Crystal record: Sr2Ni4GeP3 (Amm2)

This crystal was built from Sr2Fe4GeP3 (Amm2; itself a constructed crystal) by replacing Fe by Ni.

Method
VASP relaxed the cell in r2SCAN, with PBE PAW potentials (P, Ni, Ge_d, Sr_sv), a 500 eV cutoff, Gaussian smearing of 0.1 eV. A copy was also relaxed with PBEsol (Quantum ESPRESSO) and the machine-learned potential MACE-MPA-0.

Computing times, on virtual CPUs of a shared AMD EPYC server
Method | k-points | One run
r2SCAN (VASP) | 6×7×7 | not given
r2SCAN (GPAW) | 6×7×7 | 20 min on 8 CPUs
PBEsol (Quantum ESPRESSO) | 6×7×7 | not given
MACE-MPA-0 | n/a | under 1 s on 1 CPU
PBEsol+DMFT (w2dynamics) | 6×6×6 | not given
One run is the wall time to compute the 10-atom cell from scratch, at fixed geometry with those k-points, plus any analysis of its bands, orbitals and charges, which differs between methods. DMFT's k-points and times are for primitive cells, which can have fewer atoms, and one run covers its bands and all the iterations of its loop.

A machine-learned potential finds that this structure, once disturbed, distorts and gains at least 9 meV per atom. The properties listed below are for a state with no moment on Ni. The formation energy's elemental references include orthorhombic P. The density of states is a broadened average over interpolated bands, and can be 20% or more from the value at the Fermi level itself.

Structure
The crystal is orthorhombic (Amm2). Its primitive cell in extended XYZ format, in Å:
10
Lattice="5.5821 0 0 0 2.8698 5.2874 0 -2.8698 5.2874" pbc="T T T"
P 0 0 3.804
P 2.791 0 8.878
P 2.791 0 1.545
Ni 1.45 -1.322 2.716
Ni 4.132 1.322 2.716
Ni 4.132 -1.322 2.716
Ni 1.45 1.322 2.716
Ge 0 0 6.95
Sr 0 0 10.562
Sr 2.791 0 5.353

Properties
Method | Formation energy (eV/atom) | Volume per atom (Å³) | Bulk modulus (GPa) | Density of states at E_F (states/eV per atom)
r2SCAN | −0.790 | 16.94 | n/a | 0.55
PBEsol | −0.780 | 15.73 | n/a | 0.55
MACE-MPA-0 | −0.731 | 16.50 | 39 | n/a

It has no band gap in r2SCAN, and the states at the Fermi level are mainly Ni d. Dynamical mean-field theory (PBEsol+DMFT in w2dynamics; U = 8.5 eV and J = 0.93 eV on Ni d; a static U of 2 eV on P p) describes the paramagnet at 600 K. Such results depend on U and J, and some true Mott insulators stay metals. The paramagnet is a Fermi liquid. It has a mass enhancement of 1.2 and no large unscreened d moment.

Stability
At 0 K, MACE-MPA-0 finds a vibration that is very soft or unstable.